Relaxed structures: Pm-3m Pd3Sn(111) on Pm-3m CuAu3(111)

1 cell of Pd3Sn(111) on 1 of CuAu3(111), with [01-1] along [10-1]; the film is strained by +0.1% and +0.1% in the plane and +0.1% along its normal. The learned potential PET-MAD placed the film on the substrate, for up to three pairs of terminations. DFT then relaxed up to 6 Å on each side of the interface, with the rest of the substrate held and the rest of the film rigid, and the same atoms of each slab alone.

The interface (15 Au, 5 Cu, 15 Pd and 5 Sn atoms), relaxed in r2SCAN+rVV10:
40
Lattice="5.6551 0 0 -2.8276 4.8975 0 0 0 34.56" pbc="T T F"
Au 1.398 0.812 6.885
Au 4.26 0.805 6.884
Au 2.833 3.287 6.884
Cu 0.002 3.27 7.062
Cu 5.649 0.004 9.236
Au 2.827 0.01 9.264
Au 1.422 2.447 9.262
Au 4.235 2.446 9.263
Au 0 1.633 11.562
Cu 2.827 1.633 11.562
Au -1.414 4.081 11.562
Au 1.414 4.081 11.562
Cu -0.006 3.261 13.842
Au 1.409 0.812 13.865
Au 4.24 0.812 13.861
Au 2.824 3.263 13.865
Au -1.393 2.452 16.145
Au -0.001 4.865 16.146
Au 1.393 2.452 16.151
Cu 2.825 4.888 16.211
Pd -0.007 1.604 18.447
Pd -1.436 4.082 18.442
Pd 1.422 4.078 18.447
Sn 2.825 1.623 18.586
Sn -0.004 3.252 20.744
Pd 1.398 0.8 20.776
Pd 4.247 0.796 20.778
Pd 2.826 3.262 20.778
Pd 1.41 2.434 23.057
Pd 4.238 2.434 23.057
Pd -0.003 4.883 23.057
Sn 2.824 4.883 23.057
Pd -0.008 1.624 25.337
Pd -1.412 4.066 25.335
Pd 1.401 4.06 25.34
Sn 2.827 1.621 25.358
Pd 1.418 0.805 27.581
Pd 4.235 0.805 27.588
Pd 2.822 3.247 27.585
Sn -0.007 3.247 27.676

The strained slab of Pm-3m Pd3Sn(111) alone (15 Pd and 5 Sn atoms), relaxed in r2SCAN+rVV10:
20
Lattice="5.6551 0 0 -2.8276 4.8975 0 0 0 22.4" pbc="T T F"
Sn 2.833 1.614 6.638
Pd -0.002 1.615 6.665
Pd -1.413 4.069 6.666
Pd 1.416 4.06 6.665
Pd 1.409 0.806 8.922
Pd 4.238 0.799 8.922
Sn -0.003 3.25 8.903
Pd 2.823 3.251 8.922
Pd 1.41 2.434 11.202
Pd 4.238 2.434 11.202
Pd -0.003 4.883 11.202
Sn 2.824 4.883 11.202
Pd -0.008 1.624 13.482
Sn 2.827 1.621 13.503
Pd -1.412 4.066 13.48
Pd 1.401 4.06 13.485
Pd 1.418 0.805 15.726
Pd 4.235 0.805 15.733
Pd 2.822 3.247 15.73
Sn -0.007 3.247 15.821
